Relaxed structures from a DFT study of interstitial H near the interface of amorphous Al2O3 on amorphous InGa3Zn2O8

They can include metastable forms and reference structures, such as a clean host or a free molecule. Learned potentials proposed many of the starting structures, and made any amorphous part.

A periodic cell (Al52Ga30HIn10O158Zn20, charge -1), relaxed in r2SCAN:
271
Lattice="11 0 0 0 11 0 0 0 25.3497" pbc="T T T"
Ga 8.375 3.89 0.237
O 7.885 9.366 0.249
O 0.302 9.907 0.29
In 2.519 3.907 0.443
Zn 7.604 0.324 0.714
Zn 3.619 0.69 0.7
O 5.648 7.194 0.791
Ga 9.609 9.081 0.943
Ga 5.554 5.226 0.963
Ga 3.435 7.343 1.02
O 5.803 3.181 1.217
O 8.969 5.45 1.159
O 3.699 5.474 1.165
O 1.522 7.729 1.211
In 10.998 6.181 1.262
O 8.993 2.805 1.616
O 3.014 2.304 1.689
Zn 10.941 2.862 1.721
O 3.328 10.1 1.725
O 0.384 0.981 1.779
Zn 1.474 9.735 1.9
O 9.021 10.55 2.137
O 6.307 0.337 2.171
O 0.81 4.458 2.338
O 9.899 7.786 2.347
Ga 6.075 2.078 2.621
O 6.045 5.489 2.796
Zn 8.334 6.394 2.776
O 3.949 7.828 2.783
O 7.297 7.993 3.115
Ga 10.317 0.363 3.186
Zn 8.721 3.651 3.29
Ga 5.652 7.278 3.275
Ga 3.891 9.851 3.449
Ga 2.869 2.014 3.468
In 7.33 10.011 3.472
O 0.43 9.831 3.607
O 7.321 2.409 3.948
O 4.697 2.518 3.879
Zn 4.839 4.551 3.921
O 1.036 6.721 3.869
Ga 10.787 8.061 3.955
O 2.906 0.34 4.117
Ga 1.327 4.818 4.081
O 10.061 1.87 4.279
O 8.768 5.226 4.294
Zn 2.875 7.134 4.376
O 5.464 9.796 4.394
O 1.802 2.947 4.588
O 3.17 5.196 4.673
O 8.745 10.675 4.899
O 5.188 7.234 5.12
O 3.017 8.926 5.058
Zn 1.662 10.352 5.138
Ga 8.376 1.512 5.231
Ga 5.562 2.422 5.576
O 5.976 4.237 5.615
O 10.135 7.995 5.634
O 0.599 4.716 5.83
Zn 10.778 2.924 5.86
Ga 4.705 8.878 5.978
O 6.738 1.134 6.153
In 7.884 4.998 6.213
Zn 4.891 5.867 6.376
O 8.829 2.885 6.482
In 2.525 3.856 6.532
Zn 10.857 6.343 6.63
In 9.2 9.546 6.674
O 0.665 10.309 6.719
O 4.125 2.415 6.751
O 4.64 10.461 7.018
O 7.171 9.139 7.186
O 1.039 2.479 7.422
O 9.267 5.781 7.459
O 1.467 7.059 7.484
Ga 6.424 10.796 7.464
O 6.407 6.02 7.594
O 3.747 5.084 7.714
Zn 1.588 0.618 7.786
O 4.32 8.058 7.768
Ga 0.97 8.753 7.786
O 8.903 0.254 7.994
O 10.217 8.839 8.434
Ga 4.54 1.894 8.467
In 8.11 2.258 8.462
O 6.217 1.164 8.749
Zn 3.041 6.721 8.686
Ga 3.96 9.785 8.696
In 6.291 7.798 8.764
O 3.227 0.729 8.911
Ga 5.525 4.819 8.902
O 2.133 9.495 8.958
O 7.212 4.038 9.061
Ga 0.455 2.797 9.196
Zn 8.884 5.215 9.246
O 9.747 3.324 9.445
O 0.355 0.902 9.642
O 5.627 9.698 9.596
O 4.582 3.291 9.658
Ga 9.683 10.985 9.683
O 1.735 3.991 9.769
O 4.953 6.288 9.892
O 7.931 7.236 9.942
Ga 9.644 7.928 9.929
O 10.33 6.288 10.255
Zn 1.996 0.042 10.392
O 8.363 1.165 10.412
Zn 6.462 0.177 10.674
O 2.465 6.951 10.739
Ga 3.152 3.317 10.802
O 9.817 9.546 10.892
In 0.956 5.469 11.165
O 3.16 9.853 11.34
O 2.464 1.767 11.521
In 9.185 2.709 11.584
Ga 4.27 6.403 11.656
Zn 7.731 6.361 11.738
O 0.046 3.61 11.914
H 7.605 10.439 11.905
O 5.352 1.105 12.032
O 3.486 4.662 12.03
O 8.229 4.534 12.134
Ga 2.329 8.411 12.053
O 5.945 6.849 12.344
Ga 8.844 9.632 12.529
Zn 3.747 0.214 12.58
O 10.283 1.234 12.798
Ga 1.091 1.577 12.805
O 8.234 7.942 12.937
O 3.587 7.5 13.094
O 0.858 8.413 13.079
O 0.722 5.647 13.259
Ga 6.156 1.933 13.419
O 2.005 0.116 13.508
Ga 6.447 8.207 13.508
O 8.004 2.177 13.606
Al 0.072 4.087 13.644
O 5.971 3.741 13.664
Al 7.819 4.133 13.813
Zn 4.092 4.209 13.775
O 6.282 9.999 13.856
O 1.275 2.874 14.071
Al 0.748 7.098 14.198
O 9.529 10.156 14.173
Ga 9.388 1.06 14.547
O 9.559 4.08 14.56
O 7.47 5.619 14.8
Al 3.689 7.487 14.918
O 5.468 1.416 15.118
O 4.176 5.692 15.088
O 10.271 7.277 15.119
O 5.726 7.602 15.149
Al 1.92 10.453 15.125
O 3.283 9.293 15.154
O 2.039 6.768 15.324
Al 6.376 10.873 15.35
O 3.262 3.426 15.522
Al 9.873 9.009 15.481
Al 5.859 5.793 15.665
Al 8.769 6.509 15.701
Al 1.438 2.507 15.845
O 8.003 0.396 15.883
O 10.512 1.927 15.869
Al 2.513 5.119 15.914
O 8.291 8.262 16.041
O 0.493 9.701 16.005
O 2.225 0.928 16.055
O 0.823 4.271 16.142
Al 4.767 2.725 16.198
Al 9.894 3.622 16.382
O 5.832 4.134 16.525
O 5.692 9.825 16.573
Al 6.619 8.256 16.729
Al 4.019 9.368 16.779
O 8.161 2.891 16.925
O 9.043 5.217 16.917
O 4.051 7.648 17.027
O 6.749 6.406 17.184
Al 7.386 4.426 17.363
Al 8.038 1.227 17.459
O 4.333 1.926 17.67
O 2.677 5.297 17.655
O 2.839 10.179 17.679
O 1.587 2.535 17.824
Al 1.033 9.616 17.785
Al 2.686 1.001 17.94
O 10.354 3.479 18.243
Al 2.894 6.981 18.169
O 1.438 7.948 18.203
O 6.603 0.651 18.333
Al 1.23 4.346 18.278
O 10.311 9.132 18.393
O 9.404 0.84 18.523
O 6.937 8.576 18.457
O 0.928 0.227 18.635
Al 10.974 1.825 18.602
O 0.188 5.745 18.642
Al 7.327 6.87 18.928
Al 9.541 5.064 19.002
Al 10.812 7.462 19.019
O 7.589 4.771 19.09
O 9.057 6.858 19.14
Al 5.181 1.569 19.218
Al 6.455 10.1 19.374
Al 9.519 10.295 19.444
O 3.454 0.929 19.693
O 4.816 9.367 19.682
O 3.52 6.834 19.799
O 6.013 2.933 20.134
O 1.957 4.256 20.065
O 6.034 6.459 20.077
O 0.537 1.913 20.311
O 8.003 10.084 20.276
Al 1.05 0.162 20.526
Al 6.226 4.72 20.516
O 5.788 0.489 20.633
O 2.163 9.742 20.633
O 9.862 4.695 20.723
O 0.269 7.489 20.738
Al 4.983 7.838 20.656
Al 3.841 10.47 20.7
Al 3.01 5.501 20.813
O 10.472 10.419 20.887
Al 1.41 3.053 21.255
O 4.453 4.636 21.403
Al 6.633 1.843 21.478
Al 0.14 5.815 21.575
Al 1.81 8.146 21.568
O 6.323 8.541 21.684
O 3.678 8.208 21.915
Al 7.679 9.549 21.932
O 8.316 2.345 21.982
O 7.259 4.895 22.039
O 1.903 6.247 21.962
Al 8.934 4.204 22.165
O 1.116 0.408 22.332
O 2.79 2.461 22.267
O 0.535 3.997 22.424
O 4.01 10.929 22.509
Al 4.217 3.427 22.679
Al 10.712 10.194 22.656
O 9.879 6.025 22.82
O 9.177 9.053 22.765
O 7.187 0.085 22.887
O 5.708 2.485 22.856
Al 2.591 0.843 23.075
O 0.903 8.832 23.073
Al 8.517 1.354 23.468
Al 6.655 5.776 23.462
O 5.077 6.387 23.509
Al 4.304 7.918 23.506
Al 9.333 7.47 23.582
Al 5.465 10.799 23.554
O 10.022 0.489 23.921
O 9.327 3.751 23.948
Al 0.091 3.985 24.087
O 7.662 7.107 24.077
O 5.462 9.146 24.197
O 4.111 3.507 24.444
O 2.174 0.586 24.734
O 2.973 8.026 24.661
Al 5.766 2.607 24.777
O 6.707 4.577 24.838
Al 1.144 8.393 24.806
O 5.174 0.882 24.909
O 7.588 1.922 24.878
O 0.981 5.182 25.014
O 10.352 7.706 25.021
O 0.564 2.617 25.111
Al 6.666 8.196 25.103
Al 0.459 0.77 25.254

A periodic cell (Al52Ga30HIn10O158Zn20, charge +1), relaxed in r2SCAN:
271
Lattice="11 0 0 0 11 0 0 0 25.3497" pbc="T T T"
O 7.871 9.363 0.223
Ga 8.336 3.908 0.295
O 0.304 9.909 0.299
In 2.534 3.879 0.426
Zn 7.548 0.306 0.656
Zn 3.643 0.652 0.707
O 5.592 7.173 0.667
Ga 9.593 9.088 0.942
Ga 5.543 5.22 0.959
Ga 3.447 7.325 1.022
O 8.962 5.473 1.129
O 5.833 3.182 1.2
O 3.688 5.449 1.159
O 1.528 7.724 1.223
In 0.004 6.187 1.283
O 9.003 2.816 1.631
O 3.03 2.277 1.679
Zn 10.945 2.872 1.715
O 3.31 10.071 1.731
O 0.389 0.995 1.788
Zn 1.454 9.698 1.928
O 6.274 0.331 2.148
O 8.995 10.551 2.13
O 0.803 4.459 2.338
O 9.866 7.784 2.335
Ga 6.04 2.069 2.618
O 6.009 5.495 2.792
Zn 8.305 6.372 2.77
O 3.951 7.792 2.789
O 7.258 7.981 3.066
Ga 10.291 0.374 3.166
Zn 8.716 3.599 3.337
Ga 5.635 7.264 3.358
In 7.291 9.999 3.443
Ga 2.826 1.987 3.456
Ga 3.864 9.84 3.457
O 0.375 9.823 3.612
O 4.652 2.503 3.87
Zn 4.775 4.54 3.893
O 0.941 6.702 3.885
O 7.272 2.391 3.956
Ga 10.705 8.063 3.968
O 2.859 0.317 4.124
Ga 1.28 4.792 4.094
O 9.989 1.85 4.292
O 8.707 5.205 4.304
Zn 2.79 7.121 4.318
O 5.434 9.761 4.399
O 1.769 2.929 4.582
O 3.119 5.202 4.677
O 8.645 10.652 4.934
O 2.969 8.892 5.032
Zn 1.613 10.316 5.138
Ga 8.29 1.481 5.246
O 5.197 7.207 5.177
Ga 5.466 2.405 5.586
O 5.88 4.219 5.612
O 10.015 7.974 5.635
O 0.519 4.668 5.831
Zn 10.666 2.899 5.887
Ga 4.64 8.839 5.978
O 6.648 1.131 6.19
In 7.779 4.961 6.204
Zn 4.77 5.824 6.383
O 8.733 2.84 6.518
In 2.427 3.803 6.545
Zn 10.735 6.303 6.574
In 9.079 9.524 6.691
O 0.568 10.261 6.703
O 4.035 2.384 6.769
O 4.519 10.425 7.011
O 7.046 9.118 7.206
O 0.917 2.416 7.44
O 9.167 5.728 7.47
O 1.319 7.018 7.467
Ga 6.293 10.772 7.462
O 6.289 5.964 7.633
Zn 1.516 0.568 7.733
O 3.629 5.046 7.734
O 4.191 8.013 7.759
Ga 0.845 8.711 7.779
O 8.803 0.197 8.089
Ga 4.436 1.851 8.488
In 7.949 2.145 8.485
O 10.092 8.805 8.46
Zn 2.882 6.681 8.672
Ga 3.832 9.743 8.677
O 6.09 1.09 8.786
In 6.143 7.77 8.755
O 3.096 0.7 8.905
Ga 5.401 4.784 8.91
O 2.012 9.456 8.945
O 7.083 3.954 9.075
Ga 0.321 2.678 9.211
Zn 8.774 5.016 9.186
O 9.588 3.138 9.514
O 5.447 9.63 9.637
O 0.2 0.83 9.734
O 4.47 3.256 9.675
O 1.582 3.914 9.77
Ga 9.546 10.877 9.79
O 4.799 6.266 9.916
Ga 9.456 7.85 9.882
O 7.722 7.324 10.009
Zn 1.851 0.001 10.36
O 9.99 6.16 10.351
O 8.162 0.892 10.616
O 2.093 6.915 10.592
Ga 3.036 3.32 10.803
Zn 6.352 10.903 10.843
O 9.751 9.403 10.972
In 0.738 5.389 11.096
O 2.964 9.836 11.357
O 2.419 1.744 11.54
Zn 7.892 6.139 11.603
In 9.084 2.51 11.652
Ga 4.402 6.283 11.715
O 10.967 3.493 11.932
Ga 2.197 8.287 11.852
O 3.457 4.641 12.036
O 8.191 4.34 12.159
O 5.322 0.867 12.34
O 6.088 6.492 12.416
Zn 3.547 0.229 12.567
O 6.6 9.606 12.654
O 10.244 1.111 12.847
Ga 1.016 1.596 12.801
Ga 9.796 9.026 12.806
O 3.541 7.482 12.908
O 0.624 8.339 12.944
O 8.569 7.621 12.981
H 5.897 10.124 13.063
O 0.616 5.647 13.209
Ga 6.755 7.914 13.372
O 1.863 0.1 13.536
Ga 6.155 1.848 13.611
Al 0.034 4.068 13.626
O 7.998 2.093 13.727
O 5.964 3.662 13.742
Zn 4.108 4.176 13.761
Al 7.804 4.08 13.866
O 1.262 2.887 14.067
Al 0.691 7.061 14.195
O 9.612 10.024 14.351
Ga 9.408 0.967 14.597
O 9.554 4.113 14.567
Al 3.723 7.527 14.744
O 7.481 5.607 14.834
O 4.21 5.757 14.994
O 5.811 7.694 15.016
O 3.338 9.32 15.057
O 2.078 6.819 15.196
Al 1.979 10.52 15.168
O 5.478 1.484 15.337
O 10.352 7.335 15.262
O 3.248 3.508 15.509
Al 5.856 5.861 15.645
Al 8.806 6.542 15.678
Al 1.437 2.549 15.841
Al 9.948 9.04 15.833
O 10.533 1.953 15.901
Al 2.514 5.186 15.865
O 8.146 0.429 16.035
O 2.297 1.009 16.049
O 0.823 4.33 16.11
O 8.317 8.259 16.1
O 0.623 9.733 16.059
Al 4.72 2.867 16.273
Al 6.398 0.397 16.36
Al 9.946 3.713 16.359
O 5.719 9.833 16.501
O 5.809 4.229 16.555
Al 6.655 8.29 16.731
Al 4.05 9.355 16.701
O 8.227 3.047 16.816
O 9.091 5.313 16.934
O 4.097 7.651 16.978
O 6.732 6.454 17.169
Al 7.401 4.538 17.314
Al 8.305 1.469 17.5
O 2.683 5.351 17.605
O 2.916 10.225 17.606
O 4.296 2.029 17.722
O 1.61 2.59 17.816
Al 1.146 9.658 17.804
Al 2.72 1.052 17.946
O 6.642 1.037 18
O 10.38 3.525 18.233
Al 2.941 7.012 18.155
O 1.488 7.995 18.243
O 10.307 9.175 18.241
Al 1.254 4.401 18.27
O 6.91 8.568 18.486
O 0.993 0.259 18.627
O 9.504 0.931 18.614
Al 0.06 1.893 18.619
O 0.213 5.799 18.611
Al 7.325 6.852 18.945
Al 9.561 5.12 18.959
Al 10.827 7.495 19.007
O 7.6 4.809 19.056
O 9.065 6.912 19.136
Al 5.241 1.6 19.201
Al 9.575 10.323 19.41
O 4.689 9.265 19.642
O 3.475 0.925 19.689
O 3.523 6.781 19.788
Al 6.422 9.739 19.771
O 1.949 4.264 20.051
O 6.036 6.43 20.108
O 6.092 2.877 20.188
O 0.571 1.924 20.322
O 8.096 10.134 20.26
O 5.881 0.412 20.428
Al 1.077 0.179 20.526
Al 6.24 4.671 20.527
Al 4.896 7.751 20.638
O 2.138 9.725 20.605
Al 3.798 10.435 20.643
O 9.885 4.748 20.68
O 0.249 7.509 20.739
Al 3.01 5.471 20.82
O 10.526 10.387 20.859
Al 1.429 3.066 21.264
O 4.456 4.588 21.367
O 6.391 8.71 21.363
Al 6.725 1.694 21.528
Al 0.137 5.829 21.563
Al 1.791 8.154 21.574
O 1.895 6.248 21.947
O 3.668 8.209 21.913
Al 7.767 9.638 21.946
O 8.393 2.375 21.959
O 7.292 4.887 22.028
Al 8.968 4.229 22.109
O 1.142 0.412 22.32
O 2.795 2.473 22.273
O 0.506 3.992 22.412
O 4.029 10.949 22.431
O 7.09 0.125 22.74
Al 4.258 3.393 22.658
Al 10.742 10.225 22.658
O 5.734 2.442 22.84
O 9.873 5.973 22.848
O 9.21 9.081 22.793
Al 2.617 0.846 23.061
O 0.911 8.841 23.079
O 5.106 6.401 23.329
Al 6.671 5.768 23.436
Al 4.277 7.889 23.508
Al 5.463 10.807 23.502
Al 8.808 1.763 23.585
Al 9.351 7.466 23.581
O 10.095 0.57 23.936
O 9.352 3.602 23.951
O 7.658 7.133 24.006
Al 0.123 3.998 24.092
O 5.497 9.122 24.067
O 4.144 3.499 24.426
O 2.209 0.567 24.72
O 2.968 8.008 24.664
Al 5.778 2.576 24.757
O 6.723 4.601 24.825
Al 1.143 8.395 24.819
O 5.191 0.845 24.898
O 7.597 1.935 24.877
O 0.986 5.197 25.017
O 10.357 7.706 25.02
O 0.623 2.63 25.112
Al 6.66 8.197 25.058
Al 0.508 0.769 25.273

A periodic cell (Al52Ga30HIn10O158Zn20, charge +1), relaxed in r2SCAN:
271
Lattice="11 0 0 0 11 0 0 0 25.3497" pbc="T T T"
Ga 8.353 3.889 0.226
O 7.856 9.373 0.237
O 0.278 9.908 0.29
In 2.506 3.9 0.432
Zn 7.534 0.32 0.69
Zn 3.596 0.687 0.678
O 5.622 7.2 0.782
Ga 9.581 9.089 0.928
Ga 5.532 5.229 0.951
Ga 3.417 7.337 1.007
O 5.782 3.185 1.211
O 3.677 5.47 1.163
O 8.94 5.454 1.154
In 10.969 6.185 1.241
O 1.5 7.722 1.202
O 8.954 2.821 1.634
O 0.367 1.002 1.749
O 2.991 2.301 1.69
Zn 10.904 2.882 1.698
O 3.282 10.127 1.744
Zn 1.442 9.685 1.901
O 8.98 10.546 2.147
O 6.264 0.348 2.171
O 0.768 4.473 2.347
O 9.863 7.793 2.338
Ga 6.01 2.083 2.618
Zn 8.295 6.424 2.737
O 6.004 5.488 2.794
O 3.911 7.835 2.782
Ga 10.308 0.371 3.123
O 7.25 7.997 3.128
Zn 8.62 3.708 3.261
Ga 5.609 7.273 3.276
Ga 2.807 2.012 3.466
Ga 3.842 9.885 3.463
In 7.278 10.012 3.453
O 0.371 9.823 3.606
O 4.638 2.529 3.885
Zn 4.761 4.569 3.895
O 0.962 6.737 3.911
O 7.24 2.428 3.974
Ga 10.702 8.066 3.975
Ga 1.272 4.836 4.088
O 2.836 0.352 4.153
O 10.026 1.809 4.272
O 8.713 5.266 4.287
Zn 2.812 7.154 4.34
O 5.414 9.834 4.41
O 1.745 2.951 4.599
O 3.114 5.215 4.688
O 8.586 10.678 4.973
O 5.163 7.246 5.131
O 2.957 8.932 5.066
Zn 1.577 10.337 5.136
Ga 8.339 1.532 5.196
Ga 5.525 2.469 5.566
O 5.906 4.286 5.611
O 10.055 8.006 5.677
Zn 10.777 2.89 5.792
O 0.548 4.71 5.844
Ga 4.65 8.879 5.96
In 7.807 5.051 6.179
O 6.737 1.269 6.299
O 8.83 2.92 6.426
Zn 4.793 5.888 6.384
In 2.459 3.853 6.545
Zn 10.752 6.305 6.622
In 9.114 9.577 6.69
O 0.526 10.31 6.709
O 4.089 2.442 6.759
O 4.607 10.461 7.013
O 7.119 9.155 7.264
O 0.951 2.447 7.446
O 9.181 5.731 7.503
O 1.292 7.061 7.546
Ga 6.372 10.817 7.471
O 6.309 6.016 7.631
O 3.648 5.107 7.744
Zn 1.536 0.592 7.758
O 4.217 8.043 7.759
Ga 0.841 8.765 7.777
O 8.771 0.291 8.146
In 7.998 2.283 8.29
Ga 4.475 1.901 8.467
O 10.1 8.976 8.569
Ga 3.863 9.762 8.645
Zn 2.887 6.721 8.712
O 6.156 1.148 8.828
In 6.185 7.792 8.786
O 3.171 0.717 8.887
Ga 5.405 4.826 8.906
O 2.034 9.525 8.899
O 7.098 3.989 9.052
Ga 0.328 2.702 9.208
Zn 8.713 5.162 9.27
O 9.57 3.082 9.574
O 5.462 9.641 9.642
O 0.257 0.822 9.689
O 4.48 3.294 9.66
Ga 9.688 10.766 9.689
O 1.575 3.922 9.814
O 4.867 6.294 9.949
O 7.825 7.242 9.959
Ga 9.547 7.86 9.972
O 10.145 6.183 10.308
Zn 1.94 0.033 10.366
Zn 6.132 0.16 10.619
O 2.183 6.918 10.663
Ga 3.056 3.325 10.814
O 8.223 0.643 10.858
O 9.848 9.41 11.047
In 0.8 5.389 11.219
O 3.016 9.803 11.338
O 2.421 1.728 11.497
H 8.408 0.243 11.723
In 9.182 2.663 11.693
Ga 4.378 6.383 11.74
Zn 7.782 6.318 11.756
Ga 2.207 8.306 11.931
O 3.492 4.668 12.028
O 5.257 1.042 12.082
O 0.026 3.539 12.08
O 8.187 4.481 12.124
O 6.036 6.946 12.378
Zn 3.627 0.171 12.576
O 10.246 1.065 12.797
Ga 1.034 1.547 12.768
Ga 9.879 9.048 12.904
O 3.486 7.471 13.007
O 8.488 7.822 12.976
O 0.651 8.322 13.027
O 0.672 5.655 13.314
Ga 6.151 1.9 13.402
O 1.907 0.041 13.493
Ga 6.724 8.249 13.535
O 8.004 2.114 13.562
O 5.974 3.709 13.659
O 6.603 10.059 13.741
Al 7.82 4.108 13.823
Zn 4.086 4.154 13.761
Al 0.176 4.071 13.881
O 1.381 2.769 14.034
Al 0.73 7.063 14.313
O 9.728 10.024 14.456
Ga 9.457 0.942 14.594
O 9.527 4.003 14.574
O 7.504 5.626 14.775
Al 3.76 7.519 14.84
O 4.212 5.715 15.017
O 5.521 1.376 15.109
O 5.778 7.628 15.085
O 3.4 9.331 15.085
Al 2.018 10.483 15.138
O 2.114 6.834 15.312
O 10.347 7.297 15.342
Al 6.493 10.859 15.289
O 3.315 3.442 15.513
Al 5.888 5.799 15.618
Al 8.779 6.514 15.729
Al 1.52 2.516 15.812
O 0.843 4.309 15.825
O 8.079 0.398 15.896
O 10.568 1.911 15.874
Al 2.555 5.146 15.862
O 2.34 0.958 16.041
Al 9.981 9.008 15.987
O 0.715 9.665 16.047
O 8.289 8.237 16.088
Al 4.82 2.713 16.169
Al 9.845 3.573 16.375
O 5.859 4.137 16.471
O 5.777 9.823 16.495
Al 6.621 8.232 16.737
Al 4.11 9.388 16.731
O 9.04 5.194 16.916
O 8.153 2.882 16.952
O 4.107 7.669 17.005
O 6.739 6.389 17.168
Al 7.374 4.434 17.364
Al 8.041 1.222 17.475
O 2.651 5.31 17.607
O 4.392 1.964 17.665
O 2.968 10.214 17.663
O 1.631 2.592 17.756
Al 1.218 9.642 17.777
Al 2.769 1.044 17.917
Al 2.942 6.989 18.144
O 10.264 9.138 18.093
O 10.407 3.488 18.185
O 1.482 7.974 18.235
O 6.616 0.631 18.328
Al 1.287 4.35 18.365
O 9.447 0.831 18.477
Al 0.009 1.822 18.53
O 6.925 8.56 18.461
O 0.989 0.237 18.576
O 0.213 5.745 18.592
Al 7.335 6.856 18.929
Al 9.552 5.076 18.952
Al 10.84 7.452 18.955
O 7.6 4.799 19.082
O 9.083 6.886 19.07
Al 5.221 1.58 19.217
Al 9.539 10.263 19.345
Al 6.464 10.085 19.386
O 3.481 0.962 19.675
O 4.815 9.372 19.661
O 3.547 6.812 19.773
O 6.047 2.935 20.134
O 1.98 4.256 20.078
O 6.049 6.461 20.09
O 0.562 1.921 20.243
O 8.046 10.088 20.231
Al 1.078 0.172 20.475
Al 6.232 4.722 20.53
O 5.803 0.485 20.627
Al 4.993 7.849 20.642
O 2.194 9.759 20.593
O 9.87 4.721 20.677
O 0.267 7.519 20.678
Al 3.87 10.496 20.678
Al 3.028 5.514 20.828
O 10.531 10.342 20.768
Al 1.392 3.044 21.255
O 4.458 4.63 21.407
Al 6.653 1.84 21.487
Al 0.123 5.849 21.538
Al 1.813 8.166 21.535
O 6.332 8.591 21.635
O 1.878 6.263 21.93
O 3.675 8.195 21.893
Al 7.694 9.579 21.899
O 8.335 2.358 21.975
O 7.27 4.896 22.037
Al 8.957 4.225 22.148
O 1.096 0.424 22.273
O 2.773 2.463 22.261
O 0.491 3.99 22.401
O 4.003 10.938 22.489
Al 10.713 10.192 22.59
Al 4.211 3.413 22.674
O 9.186 9.068 22.724
O 9.862 6.046 22.777
O 7.192 0.108 22.862
O 5.704 2.477 22.851
Al 2.57 0.836 23.047
O 0.904 8.845 23.042
Al 8.528 1.37 23.463
Al 6.651 5.776 23.455
O 5.076 6.399 23.493
Al 4.282 7.92 23.496
Al 5.462 10.806 23.533
Al 9.317 7.485 23.556
O 10.031 0.489 23.881
O 9.317 3.776 23.948
Al 0.082 3.985 24.077
O 7.652 7.118 24.06
O 5.448 9.15 24.169
O 4.098 3.498 24.437
O 2.155 0.572 24.703
O 2.952 8.03 24.652
Al 5.756 2.607 24.77
O 6.687 4.58 24.833
Al 1.124 8.4 24.785
O 5.177 0.873 24.908
O 7.587 1.93 24.872
O 0.969 5.182 25.006
O 10.334 7.713 24.999
O 0.553 2.617 25.098
Al 6.641 8.197 25.083
Al 0.445 0.767 25.231
